Relaxed crystal structures

ScAl2F9 (P-3m1), relaxed in r2SCAN:
{"group": "P-3m1", "cell": {"a": 5.269, "c": 6.531}, "sites": [["Sc", "1a", 0, 0, 0], ["Al", "2d", "1/3", "2/3", 0.3471], ["F", "3f", 0.5, 0, 0.5], ["F", "6i", 0.1749, 0.8251, 0.1843]]}

Li4ScF7 (P-1), relaxed in r2SCAN:
{"group": "P-1", "cell": {"a": 5.322, "b": 5.607, "c": 4.866, "alpha": 101.36, "beta": 103.04, "gamma": 86.74}, "sites": [["Sc", "1a", 0, 0, 0], ["F", "1h", 0.5, 0.5, 0.5], ["F", "2i", 0.3414, 0.9325, 0.2477], ["F", "2i", 0.1386, 0.3009, 0.9327], ["F", "2i", 0.9089, 0.238, 0.3437], ["Li", "2i", 0.1258, 0.5151, 0.2916], ["Li", "2i", 0.4277, 0.8176, 0.6061]]}

LiScF4 (Pbcn), relaxed in r2SCAN:
{"group": "Pbcn", "cell": {"a": 4.669, "b": 11.61, "c": 4.898}, "sites": [["Sc", "4c", 0, 0.1694, 0.25], ["Li", "4c", 0, 0.4442, 0.25], ["F", "8d", 0.2714, 0.1929, 0.5756], ["F", "8d", 0.2586, 0.0602, 0.074]]}
